Relaxed structures from a DFT study of an adlayer of Cp on Si-terminated TaSi2(10-12)

They can include metastable forms and reference structures, such as a clean host or a free molecule. Learned potentials proposed many of the starting structures, and made any amorphous part.

A slab (C15H15Si60Ta27), relaxed in rev-vdW-DF2 with the first 45 atoms held:
117
Lattice="14.3049 0 0 -4.6427 10.6756 0 0 0 25" pbc="T T F"
Si 10.787 1.638 6
Si 6.519 2.264 6.038
Si -0.298 5.197 6
Si 9.74 5.822 6.038
Si 2.923 8.755 6
Si -1.344 9.381 6.038
Si 13.721 0.529 6.488
Si 2.636 4.087 6.488
Si 5.857 7.646 6.488
Ta 8.317 0.564 6.88
Si 4.068 1.101 6.86
Ta 11.538 4.123 6.88
Si 7.289 4.66 6.86
Ta 0.454 7.681 6.88
Si 10.509 8.218 6.86
Ta 0.257 3.004 7.31
Ta 3.478 6.563 7.31
Ta 6.698 10.121 7.31
Ta 1.67 0.107 7.74
Ta 4.891 3.665 7.74
Ta 8.112 7.224 7.74
Si 9.069 3.049 7.759
Si -2.015 6.607 7.759
Si 1.205 10.166 7.759
Si 12.182 1.921 8.132
Si 1.098 5.48 8.132
Si 4.319 9.038 8.132
Si 6.761 2.045 8.581
Si 2.493 2.671 8.62
Si 9.981 5.604 8.581
Si 5.714 6.229 8.62
Si -1.103 9.162 8.581
Si 8.935 9.788 8.62
Si 9.695 0.936 9.069
Si -1.389 4.494 9.069
Si 1.831 8.053 9.069
Si 0.042 1.508 9.442
Si 3.263 5.067 9.442
Si 6.483 8.625 9.442
Ta 4.291 0.971 9.461
Ta 7.512 4.53 9.461
Ta 10.733 8.088 9.461
Ta 10.536 3.411 9.891
Ta -0.548 6.97 9.891
Ta 2.672 10.528 9.891
Ta 11.944 0.511 10.292
Si 5.045 3.449 10.306
Ta 0.861 4.087 10.307
Si 8.266 7.02 10.306
Ta 4.087 7.659 10.324
Si -2.826 10.559 10.301
Si 8.183 2.323 10.713
Si 11.399 5.884 10.692
Si 0.309 9.449 10.705
Si 2.712 2.448 11.216
Si 12.778 3.078 11.171
Si 1.712 6.691 11.174
Si 9.155 9.581 11.236
Si 4.929 10.261 11.181
Si 5.91 6.027 11.304
Si 5.669 1.377 11.691
Si 8.881 4.932 11.679
Si -2.202 8.497 11.709
Ta 0.278 1.385 12.022
Ta 3.495 4.94 12.01
Ta 6.731 8.546 11.986
Si 10.393 1.931 12.179
Si -0.668 5.45 12.226
Si 2.507 9.037 12.229
Ta 3.305 0.242 12.366
Ta 6.53 3.792 12.378
Ta 9.764 7.362 12.362
Ta 11.129 4.462 12.838
Si 12.233 0.236 12.925
Ta 7.927 0.927 12.929
Si 1.169 3.676 12.911
Si 4.315 7.302 12.922
Ta 0.048 8.028 12.902
Si 4.137 2.651 13.226
Si -3.736 9.771 13.247
Si 7.416 6.314 13.287
Si 1.584 5.923 13.543
Si -2.274 6.85 13.512
Si 0.938 10.505 13.544
Si 12.72 2.596 13.566
Si 8.829 3.407 13.558
Si 4.869 9.534 13.567
H 9.996 1.515 15.039
H 4.892 5.289 15.029
C 9.3 0.694 15.213
C 6.948 6.252 15.245
C 1.049 7.657 15.232
H 1.701 8.526 15.249
C 5.909 5.207 15.4
H 6.662 7.298 15.428
C 1.582 6.266 15.455
C 5.113 9.968 15.483
C -0.317 7.652 15.59
C 7.984 0.809 15.693
H 7.416 1.734 15.742
H -0.928 8.545 15.717
H 6.161 9.791 15.753
H 2.588 6.15 15.878
C 8.109 5.732 15.978
C 6.45 4.155 16.096
C 0.456 5.535 16.056
C -0.646 6.339 16.11
H 9.061 6.253 16.068
H 5.929 3.228 16.335
H 0.494 4.482 16.333
C 4.032 9.371 16.266
C 7.812 4.478 16.449
C 2.988 10.255 16.356
H -1.636 6.037 16.451
H 4.046 8.348 16.642
H 2.026 10.069 16.832
H 8.492 3.825 16.995

A slab (C15H15Si60Ta27), relaxed in rev-vdW-DF2 with the first 45 atoms held:
117
Lattice="14.3049 0 0 -4.6427 10.6756 0 0 0 25" pbc="T T F"
Si 10.787 1.638 6
Si 6.519 2.264 6.038
Si -0.298 5.197 6
Si 9.74 5.822 6.038
Si 2.923 8.755 6
Si -1.344 9.381 6.038
Si 13.721 0.529 6.488
Si 2.636 4.087 6.488
Si 5.857 7.646 6.488
Ta 8.317 0.564 6.88
Si 4.068 1.101 6.86
Ta 11.538 4.123 6.88
Si 7.289 4.66 6.86
Ta 0.454 7.681 6.88
Si 10.509 8.218 6.86
Ta 0.257 3.004 7.31
Ta 3.478 6.563 7.31
Ta 6.698 10.121 7.31
Ta 1.67 0.107 7.74
Ta 4.891 3.665 7.74
Ta 8.112 7.224 7.74
Si 9.069 3.049 7.759
Si -2.015 6.607 7.759
Si 1.205 10.166 7.759
Si 12.182 1.921 8.132
Si 1.098 5.48 8.132
Si 4.319 9.038 8.132
Si 6.761 2.045 8.581
Si 2.493 2.671 8.62
Si 9.981 5.604 8.581
Si 5.714 6.229 8.62
Si -1.103 9.162 8.581
Si 8.935 9.788 8.62
Si 9.695 0.936 9.069
Si -1.389 4.494 9.069
Si 1.831 8.053 9.069
Si 0.042 1.508 9.442
Si 3.263 5.067 9.442
Si 6.483 8.625 9.442
Ta 4.291 0.971 9.461
Ta 7.512 4.53 9.461
Ta 10.733 8.088 9.461
Ta 10.536 3.411 9.891
Ta -0.548 6.97 9.891
Ta 2.672 10.528 9.891
Ta 11.953 0.511 10.296
Si 5.046 3.443 10.305
Ta 0.859 4.07 10.286
Si 8.275 7.014 10.32
Ta 4.086 7.649 10.305
Si -2.811 10.565 10.305
Si 8.188 2.321 10.701
Si 11.401 5.883 10.69
Si 0.323 9.432 10.686
Si 2.705 2.462 11.23
Si 12.766 3.076 11.154
Si 1.698 6.638 11.175
Si 4.927 10.249 11.163
Si 5.9 6.018 11.293
Si 9.139 9.555 11.301
Si 5.672 1.367 11.709
Si 8.876 4.922 11.694
Si -2.236 8.472 11.784
Ta 0.278 1.438 11.991
Ta 3.498 4.943 12.033
Ta 6.729 8.54 11.993
Si 10.384 1.907 12.204
Si -0.65 5.452 12.161
Si 2.535 9.021 12.232
Ta 3.343 0.239 12.356
Ta 6.553 3.77 12.353
Ta 9.78 7.299 12.457
Ta 11.132 4.456 12.805
Ta 0.062 8.03 12.818
Si 12.193 0.283 12.928
Ta 7.925 0.916 12.905
Si 1.129 3.808 12.926
Si 4.299 7.313 12.896
Si 4.137 2.66 13.224
Si -3.641 9.972 13.208
Si 7.333 6.322 13.294
Si 0.961 10.424 13.533
Si 12.793 2.662 13.568
Si 8.876 3.371 13.567
Si 1.632 6.163 13.589
Si 4.876 9.536 13.568
Si -2.214 6.752 13.69
C 10.385 7.696 14.793
H 9.473 7.084 14.93
C 10.298 9.195 14.975
H 5.851 3.913 15.141
H 5.634 6.56 15.066
C 6.608 6.06 15.188
H 9.286 9.561 15.231
C 9.02 0.613 15.272
H 9.673 1.485 15.269
C 4.9 9.894 15.488
C 7.654 0.612 15.62
C 6.565 4.629 15.554
C -2.723 7.243 15.573
H 7.037 1.503 15.725
C -2.914 9.534 15.922
H 5.91 9.771 15.896
H 11.558 6.281 16.1
C 7.566 6.653 16.134
C 3.772 9.168 16.091
C 2.672 9.977 16.138
H 7.789 7.718 16.196
C -2.196 8.43 16.245
H -2.69 10.554 16.236
H 3.804 8.115 16.369
C 7.495 4.399 16.538
H 1.678 9.681 16.469
C 8.109 5.652 16.9
H -1.325 8.411 16.9
H 7.728 3.438 16.995
H 8.873 5.778 17.666

A slab (C15H15Si60Ta27), relaxed in rev-vdW-DF2 with the first 45 atoms held:
117
Lattice="14.3049 0 0 -4.6427 10.6756 0 0 0 25" pbc="T T F"
Si 10.787 1.638 6
Si 6.519 2.264 6.038
Si -0.298 5.197 6
Si 9.74 5.822 6.038
Si 2.923 8.755 6
Si -1.344 9.381 6.038
Si 13.721 0.529 6.488
Si 2.636 4.087 6.488
Si 5.857 7.646 6.488
Ta 8.317 0.564 6.88
Si 4.068 1.101 6.86
Ta 11.538 4.123 6.88
Si 7.289 4.66 6.86
Ta 0.454 7.681 6.88
Si 10.509 8.218 6.86
Ta 0.257 3.004 7.31
Ta 3.478 6.563 7.31
Ta 6.698 10.121 7.31
Ta 1.67 0.107 7.74
Ta 4.891 3.665 7.74
Ta 8.112 7.224 7.74
Si 9.069 3.049 7.759
Si -2.015 6.607 7.759
Si 1.205 10.166 7.759
Si 12.182 1.921 8.132
Si 1.098 5.48 8.132
Si 4.319 9.038 8.132
Si 6.761 2.045 8.581
Si 2.493 2.671 8.62
Si 9.981 5.604 8.581
Si 5.714 6.229 8.62
Si -1.103 9.162 8.581
Si 8.935 9.788 8.62
Si 9.695 0.936 9.069
Si -1.389 4.494 9.069
Si 1.831 8.053 9.069
Si 0.042 1.508 9.442
Si 3.263 5.067 9.442
Si 6.483 8.625 9.442
Ta 4.291 0.971 9.461
Ta 7.512 4.53 9.461
Ta 10.733 8.088 9.461
Ta 10.536 3.411 9.891
Ta -0.548 6.97 9.891
Ta 2.672 10.528 9.891
Ta 11.948 0.528 10.309
Si 5.031 3.446 10.292
Ta 0.86 4.098 10.326
Si 8.267 7.016 10.304
Ta 4.083 7.635 10.298
Si -2.821 10.569 10.302
Si 8.185 2.318 10.692
Si 11.398 5.882 10.703
Si 0.318 9.445 10.712
Si 2.714 2.46 11.235
Si 12.799 3.14 11.182
Si 1.718 6.705 11.192
Si 9.167 9.575 11.213
Si 4.91 10.199 11.165
Si 5.893 6.025 11.28
Si 5.66 1.375 11.669
Si 8.877 4.921 11.729
Si -2.183 8.503 11.681
Ta 0.283 1.386 12.014
Ta 3.506 4.962 12.014
Ta 6.722 8.528 12
Si 10.4 1.906 12.226
Si -0.701 5.474 12.232
Si 2.531 9.049 12.188
Ta 6.53 3.781 12.324
Ta 9.77 7.362 12.344
Ta 3.317 0.25 12.372
Ta 7.915 0.905 12.843
Si 12.278 0.103 12.922
Si 1.155 3.7 12.935
Ta 11.122 4.485 12.914
Si 4.381 7.365 12.945
Ta 0.062 8.062 12.933
Si 4.164 2.67 13.23
Si -3.713 9.763 13.236
Si 7.376 6.302 13.276
Si 12.645 2.354 13.53
Si 8.783 3.288 13.542
Si -2.278 6.954 13.538
Si 1.596 5.946 13.563
Si 4.907 9.752 13.566
Si 0.97 10.539 13.57
H 2.136 8.613 15.041
C 12.181 4.106 15.243
H -1.457 4.962 15.222
C 1.415 7.814 15.217
C 7.181 6.299 15.265
C 12.688 2.706 15.445
H 5.186 5.236 15.518
H 7.853 5.471 15.543
C 1.823 6.395 15.472
C 10.83 4.128 15.642
H 8.539 8.102 15.596
C 5.767 6.143 15.68
H 2.862 6.172 15.736
C 7.556 7.654 15.74
C 0.109 7.972 15.713
H -0.596 2.559 15.819
H 10.237 5.033 15.767
H -0.43 8.915 15.777
C 11.568 1.996 16.075
C 10.482 2.823 16.162
H 11.594 0.941 16.343
C 0.729 5.831 16.262
C 5.355 7.304 16.275
C 6.459 8.242 16.302
C -0.281 6.75 16.37
H 9.495 2.541 16.525
H 0.713 4.805 16.63
H 4.361 7.511 16.672
H 6.406 9.251 16.708
H -1.245 6.594 16.854

A slab (C20H20Si60Ta27), relaxed in rev-vdW-DF2 with the first 45 atoms held:
127
Lattice="14.3049 0 0 -4.6427 10.6756 0 0 0 25" pbc="T T F"
Si 10.787 1.638 6
Si 6.519 2.264 6.038
Si -0.298 5.197 6
Si 9.74 5.822 6.038
Si 2.923 8.755 6
Si -1.344 9.381 6.038
Si 13.721 0.529 6.488
Si 2.636 4.087 6.488
Si 5.857 7.646 6.488
Ta 8.317 0.564 6.88
Si 4.068 1.101 6.86
Ta 11.538 4.123 6.88
Si 7.289 4.66 6.86
Ta 0.454 7.681 6.88
Si 10.509 8.218 6.86
Ta 0.257 3.004 7.31
Ta 3.478 6.563 7.31
Ta 6.698 10.121 7.31
Ta 1.67 0.107 7.74
Ta 4.891 3.665 7.74
Ta 8.112 7.224 7.74
Si 9.069 3.049 7.759
Si -2.015 6.607 7.759
Si 1.205 10.166 7.759
Si 12.182 1.921 8.132
Si 1.098 5.48 8.132
Si 4.319 9.038 8.132
Si 6.761 2.045 8.581
Si 2.493 2.671 8.62
Si 9.981 5.604 8.581
Si 5.714 6.229 8.62
Si -1.103 9.162 8.581
Si 8.935 9.788 8.62
Si 9.695 0.936 9.069
Si -1.389 4.494 9.069
Si 1.831 8.053 9.069
Si 0.042 1.508 9.442
Si 3.263 5.067 9.442
Si 6.483 8.625 9.442
Ta 4.291 0.971 9.461
Ta 7.512 4.53 9.461
Ta 10.733 8.088 9.461
Ta 10.536 3.411 9.891
Ta -0.548 6.97 9.891
Ta 2.672 10.528 9.891
Ta 11.95 0.506 10.288
Si 5.05 3.443 10.312
Ta 0.864 4.075 10.279
Si 8.277 7.004 10.308
Ta 4.096 7.639 10.306
Si -2.81 10.567 10.302
Si 8.175 2.321 10.707
Si 11.393 5.88 10.678
Si 0.316 9.45 10.681
Si 12.772 3.07 11.142
Si 1.707 6.628 11.14
Si 4.924 10.245 11.149
Si 2.689 2.457 11.225
Si 5.908 5.99 11.307
Si 9.143 9.571 11.291
Si 5.682 1.367 11.703
Si 8.819 4.932 11.8
Si -2.225 8.487 11.784
Ta 0.279 1.445 11.989
Ta 3.478 4.937 12.039
Ta 6.735 8.561 11.98
Si 10.397 1.892 12.209
Si -0.635 5.42 12.191
Si 2.54 8.992 12.207
Ta 3.351 0.235 12.35
Ta 9.792 7.325 12.432
Ta 6.523 3.748 12.479
Ta 11.155 4.456 12.771
Ta 0.093 8.012 12.76
Si 12.194 0.307 12.92
Ta 7.937 0.884 12.879
Si 1.149 3.834 12.919
Si 4.286 7.308 12.903
Si 4.109 2.628 13.215
Si 7.38 6.433 13.245
Si -3.655 9.983 13.211
Si 0.975 10.391 13.509
Si 12.869 2.717 13.56
Si 8.874 3.289 13.643
Si -2.208 6.749 13.637
Si 4.895 9.543 13.566
Si 1.733 6.227 13.706
C 6.848 4.227 14.796
C 10.397 7.708 14.768
C 6.835 5.749 14.995
H 9.513 7.095 15.02
C -4.001 9.212 14.974
H 5.835 6.183 15.152
C 8.954 0.52 15.277
H 9.585 1.405 15.325
H 5.996 3.727 15.293
H 9.302 9.568 15.274
C 8.181 3.804 15.442
C -2.649 7.262 15.491
C 4.889 9.825 15.497
C 7.574 0.458 15.585
H 6.915 1.313 15.715
H -0.25 4.97 15.727
C 1.875 5.788 15.697
C 0.817 4.772 15.824
C -2.878 9.549 15.892
H 5.896 9.739 15.921
H 8.172 2.853 15.989
C 1.414 3.547 16.035
C 3.123 5.067 15.958
H 4.111 5.521 15.981
H 0.896 2.59 16.102
C 2.837 3.731 16.126
C 7.835 6.025 16.059
H -2.684 6.329 16.071
H 1.721 6.782 16.134
C 3.78 9.047 16.061
C 2.641 9.802 16.081
C -2.12 8.461 16.159
H -2.668 10.565 16.23
H 3.562 2.936 16.293
C 8.618 4.941 16.268
H 3.859 7.998 16.346
H 1.651 9.462 16.385
H 7.943 6.992 16.556
H -1.226 8.453 16.784
H 9.46 4.893 16.962

A slab (C20H20Si60Ta27), relaxed in rev-vdW-DF2 with the first 45 atoms held:
127
Lattice="14.3049 0 0 -4.6427 10.6756 0 0 0 25" pbc="T T F"
Si 10.787 1.638 6
Si 6.519 2.264 6.038
Si -0.298 5.197 6
Si 9.74 5.822 6.038
Si 2.923 8.755 6
Si -1.344 9.381 6.038
Si 13.721 0.529 6.488
Si 2.636 4.087 6.488
Si 5.857 7.646 6.488
Ta 8.317 0.564 6.88
Si 4.068 1.101 6.86
Ta 11.538 4.123 6.88
Si 7.289 4.66 6.86
Ta 0.454 7.681 6.88
Si 10.509 8.218 6.86
Ta 0.257 3.004 7.31
Ta 3.478 6.563 7.31
Ta 6.698 10.121 7.31
Ta 1.67 0.107 7.74
Ta 4.891 3.665 7.74
Ta 8.112 7.224 7.74
Si 9.069 3.049 7.759
Si -2.015 6.607 7.759
Si 1.205 10.166 7.759
Si 12.182 1.921 8.132
Si 1.098 5.48 8.132
Si 4.319 9.038 8.132
Si 6.761 2.045 8.581
Si 2.493 2.671 8.62
Si 9.981 5.604 8.581
Si 5.714 6.229 8.62
Si -1.103 9.162 8.581
Si 8.935 9.788 8.62
Si 9.695 0.936 9.069
Si -1.389 4.494 9.069
Si 1.831 8.053 9.069
Si 0.042 1.508 9.442
Si 3.263 5.067 9.442
Si 6.483 8.625 9.442
Ta 4.291 0.971 9.461
Ta 7.512 4.53 9.461
Ta 10.733 8.088 9.461
Ta 10.536 3.411 9.891
Ta -0.548 6.97 9.891
Ta 2.672 10.528 9.891
Ta 11.944 0.514 10.292
Si 5.049 3.453 10.303
Ta 0.861 4.087 10.303
Si 8.26 7.018 10.297
Ta 4.084 7.659 10.322
Si -2.813 10.579 10.3
Si 8.186 2.324 10.713
Si 11.409 5.872 10.688
Si 0.315 9.44 10.7
Si 2.719 2.457 11.213
Si 12.77 3.083 11.162
Si 1.713 6.694 11.175
Si 4.931 10.263 11.18
Si 5.909 6.027 11.304
Si 9.122 9.589 11.278
Si 5.683 1.381 11.687
Si 8.885 4.922 11.676
Si -2.193 8.484 11.722
Ta 0.28 1.411 11.997
Ta 3.496 4.942 12.011
Ta 6.733 8.546 11.986
Si 10.396 1.929 12.179
Si -0.679 5.463 12.227
Si 2.512 9.039 12.228
Ta 3.329 0.243 12.339
Ta 9.768 7.345 12.322
Ta 6.534 3.793 12.376
Ta 11.132 4.466 12.842
Si 12.248 0.248 12.938
Ta 7.937 0.929 12.932
Si 1.171 3.675 12.913
Si 4.312 7.303 12.92
Ta 0.047 8.04 12.913
Si 4.136 2.646 13.229
Si 7.43 6.312 13.272
Si -3.694 9.87 13.272
Si 1.573 5.92 13.538
Si -2.291 6.85 13.53
Si 0.944 10.513 13.54
Si 12.775 2.639 13.561
Si 8.834 3.403 13.557
Si 4.871 9.531 13.569
H 10.032 1.487 15.032
H 4.913 5.245 15.018
C 9.319 0.681 15.212
C 6.959 6.23 15.231
C 1.116 7.664 15.242
H 1.795 8.51 15.214
C -3.864 9.872 15.266
C 5.93 5.174 15.394
H 6.644 7.267 15.416
C 1.602 6.258 15.456
H 8.448 8.808 15.526
H -3.187 9.044 15.535
C 5.097 9.946 15.49
H 2.135 0.999 15.593
C -0.238 7.709 15.627
C 1.154 0.55 15.743
C 8.002 0.828 15.683
H 7.456 1.766 15.728
H -0.817 8.623 15.747
C 9.03 9.713 15.689
H 6.135 9.74 15.767
H 2.614 6.104 15.854
C 8.119 5.733 15.984
C 6.474 4.143 16.116
C 0.465 5.567 16.078
H 9.067 6.261 16.074
C -0.608 6.41 16.152
C 13.26 0.198 16.285
C 0.059 1.136 16.309
C 3.998 9.377 16.27
H 5.959 3.216 16.372
H 0.471 4.513 16.351
C 2.975 10.285 16.351
C 7.83 4.485 16.474
H -1.602 6.145 16.509
H 12.267 0.403 16.685
H 0.007 2.145 16.718
H 3.987 8.355 16.65
H 2.005 10.122 16.82
H 8.512 3.849 17.036

A slab (C20H20Si60Ta27), relaxed in rev-vdW-DF2 with the first 45 atoms held:
127
Lattice="14.3049 0 0 -4.6427 10.6756 0 0 0 25" pbc="T T F"
Si 10.787 1.638 6
Si 6.519 2.264 6.038
Si -0.298 5.197 6
Si 9.74 5.822 6.038
Si 2.923 8.755 6
Si -1.344 9.381 6.038
Si 13.721 0.529 6.488
Si 2.636 4.087 6.488
Si 5.857 7.646 6.488
Ta 8.317 0.564 6.88
Si 4.068 1.101 6.86
Ta 11.538 4.123 6.88
Si 7.289 4.66 6.86
Ta 0.454 7.681 6.88
Si 10.509 8.218 6.86
Ta 0.257 3.004 7.31
Ta 3.478 6.563 7.31
Ta 6.698 10.121 7.31
Ta 1.67 0.107 7.74
Ta 4.891 3.665 7.74
Ta 8.112 7.224 7.74
Si 9.069 3.049 7.759
Si -2.015 6.607 7.759
Si 1.205 10.166 7.759
Si 12.182 1.921 8.132
Si 1.098 5.48 8.132
Si 4.319 9.038 8.132
Si 6.761 2.045 8.581
Si 2.493 2.671 8.62
Si 9.981 5.604 8.581
Si 5.714 6.229 8.62
Si -1.103 9.162 8.581
Si 8.935 9.788 8.62
Si 9.695 0.936 9.069
Si -1.389 4.494 9.069
Si 1.831 8.053 9.069
Si 0.042 1.508 9.442
Si 3.263 5.067 9.442
Si 6.483 8.625 9.442
Ta 4.291 0.971 9.461
Ta 7.512 4.53 9.461
Ta 10.733 8.088 9.461
Ta 10.536 3.411 9.891
Ta -0.548 6.97 9.891
Ta 2.672 10.528 9.891
Ta 11.941 0.514 10.283
Si 5.045 3.444 10.304
Ta 0.866 4.086 10.306
Si 8.265 7.014 10.292
Ta 4.087 7.653 10.325
Si -2.812 10.574 10.301
Si 8.182 2.316 10.718
Si 11.418 5.869 10.683
Si 0.317 9.437 10.699
Si 2.722 2.45 11.196
Si 12.778 3.082 11.156
Si 1.714 6.686 11.168
Si 4.924 10.253 11.167
Si 5.918 6 11.271
Si 9.122 9.593 11.275
Si 5.686 1.391 11.69
Si -2.191 8.482 11.718
Si 8.84 4.929 11.768
Ta 0.281 1.408 11.999
Ta 3.503 4.934 12.016
Ta 6.727 8.565 11.969
Si 10.425 1.907 12.177
Si -0.685 5.449 12.22
Si 2.509 9.003 12.225
Ta 3.336 0.241 12.343
Ta 9.779 7.345 12.317
Ta 6.526 3.782 12.462
Ta 11.153 4.477 12.806
Si 12.242 0.265 12.922
Ta 7.947 0.894 12.906
Si 1.2 3.654 12.921
Si 4.326 7.286 12.926
Ta 0.046 8.033 12.908
Si 4.09 2.646 13.244
Si 7.408 6.435 13.201
Si -3.693 9.871 13.273
Si 1.548 5.9 13.53
Si -2.282 6.845 13.523
Si 0.959 10.498 13.528
Si 12.799 2.663 13.567
Si 8.832 3.281 13.626
Si 4.873 9.514 13.574
C 7.16 4.196 14.826
C 7.027 5.71 14.976
H 9.908 1.424 15.104
H 6.31 3.583 15.166
C 1.078 7.639 15.239
H 1.754 8.487 15.207
C 9.226 0.588 15.252
H 6.015 6.05 15.258
C -3.911 9.795 15.265
C 1.573 6.238 15.45
H 8.241 9.08 15.36
C 8.499 3.848 15.479
H -3.391 8.857 15.513
C 5.086 9.88 15.514
C -0.276 7.677 15.626
C 8.957 9.858 15.614
C 7.9 0.648 15.732
H 2.344 0.661 15.737
H -0.862 8.587 15.747
C 1.297 0.373 15.819
H 7.267 1.529 15.782
H 2.588 6.087 15.838
H 6.137 9.727 15.776
C 8.148 6.12 15.866
H 8.564 2.959 16.118
C 8.986 5.087 16.098
C 0.441 5.538 16.07
C -0.637 6.375 16.148
C 13.348 0.373 16.241
H 8.305 7.143 16.208
H 0.453 4.482 16.338
C 4.031 9.236 16.285
C 0.284 1.112 16.359
C 2.954 10.082 16.386
H -1.629 6.103 16.505
H 12.377 0.727 16.588
H 9.907 5.138 16.681
H 4.083 8.213 16.656
H 0.38 2.101 16.808
H 2.003 9.859 16.866

A slab (C20H20Si60Ta27), relaxed in rev-vdW-DF2 with the first 45 atoms held:
127
Lattice="14.3049 0 0 -4.6427 10.6756 0 0 0 25" pbc="T T F"
Si 10.787 1.638 6
Si 6.519 2.264 6.038
Si -0.298 5.197 6
Si 9.74 5.822 6.038
Si 2.923 8.755 6
Si -1.344 9.381 6.038
Si 13.721 0.529 6.488
Si 2.636 4.087 6.488
Si 5.857 7.646 6.488
Ta 8.317 0.564 6.88
Si 4.068 1.101 6.86
Ta 11.538 4.123 6.88
Si 7.289 4.66 6.86
Ta 0.454 7.681 6.88
Si 10.509 8.218 6.86
Ta 0.257 3.004 7.31
Ta 3.478 6.563 7.31
Ta 6.698 10.121 7.31
Ta 1.67 0.107 7.74
Ta 4.891 3.665 7.74
Ta 8.112 7.224 7.74
Si 9.069 3.049 7.759
Si -2.015 6.607 7.759
Si 1.205 10.166 7.759
Si 12.182 1.921 8.132
Si 1.098 5.48 8.132
Si 4.319 9.038 8.132
Si 6.761 2.045 8.581
Si 2.493 2.671 8.62
Si 9.981 5.604 8.581
Si 5.714 6.229 8.62
Si -1.103 9.162 8.581
Si 8.935 9.788 8.62
Si 9.695 0.936 9.069
Si -1.389 4.494 9.069
Si 1.831 8.053 9.069
Si 0.042 1.508 9.442
Si 3.263 5.067 9.442
Si 6.483 8.625 9.442
Ta 4.291 0.971 9.461
Ta 7.512 4.53 9.461
Ta 10.733 8.088 9.461
Ta 10.536 3.411 9.891
Ta -0.548 6.97 9.891
Ta 2.672 10.528 9.891
Ta 11.947 0.514 10.29
Si 5.059 3.451 10.302
Ta 0.863 4.074 10.289
Si 8.257 7.012 10.294
Ta 4.086 7.654 10.307
Si -2.805 10.581 10.299
Si 8.182 2.324 10.71
Si 11.415 5.87 10.684
Si 0.317 9.438 10.714
Si 1.696 6.632 11.127
Si 2.699 2.467 11.238
Si 12.769 3.07 11.15
Si 4.933 10.247 11.162
Si 5.916 6.026 11.303
Si 9.126 9.596 11.271
Si 5.682 1.383 11.69
Si 8.866 4.921 11.673
Si -2.167 8.467 11.788
Ta 0.29 1.437 11.993
Ta 3.504 4.935 12.013
Ta 6.745 8.543 11.983
Si 10.382 1.904 12.187
Si -0.698 5.502 12.244
Si 2.542 9.025 12.243
Ta 3.331 0.245 12.338
Ta 9.765 7.342 12.312
Ta 6.527 3.793 12.389
Ta 11.101 4.425 12.788
Si 12.24 0.266 12.937
Ta 7.932 0.912 12.908
Si 1.076 3.809 12.938
Si 4.337 7.304 12.896
Ta 0.101 8.026 12.914
Si 4.133 2.641 13.223
Si 7.45 6.318 13.276
Si -3.736 9.906 13.273
Si 1.742 6.165 13.479
Si 0.967 10.498 13.534
Si 12.796 2.661 13.553
Si 8.834 3.393 13.558
Si -2.36 6.731 13.622
Si 4.886 9.532 13.558
H 4.887 5.247 14.939
H 9.913 1.445 15.124
C 9.202 0.624 15.223
C 6.932 6.211 15.233
C 5.901 5.15 15.314
H -1.04 9.21 15.302
C -4.022 10.074 15.252
H 6.612 7.246 15.416
C -0.876 8.137 15.377
H 1.905 1.271 15.47
C -1.966 7.13 15.525
C 4.981 9.881 15.481
C 7.854 0.74 15.612
C 0.939 0.797 15.639
H 8.325 8.961 15.561
H 7.308 1.676 15.682
H -3.325 9.323 15.652
C 8.876 9.893 15.675
C 0.322 7.525 15.754
H 1.286 8.02 15.831
H 5.994 9.688 15.849
C 6.424 4.086 16.011
C 8.06 5.691 16.011
H -2.917 7.435 15.98
C -1.305 5.946 16.084
C 13.064 0.39 16.216
C -0.176 1.371 16.183
H 5.897 3.154 16.215
C 0.04 6.176 16.185
H 9.002 6.216 16.159
C 3.831 9.271 16.161
C 2.8 10.167 16.212
H -1.818 5.009 16.297
C 7.761 4.419 16.436
H -0.257 2.397 16.544
H 0.792 5.457 16.509
H 3.807 8.233 16.495
H 12.063 0.578 16.604
H 1.804 9.986 16.616
H 8.425 3.761 16.996
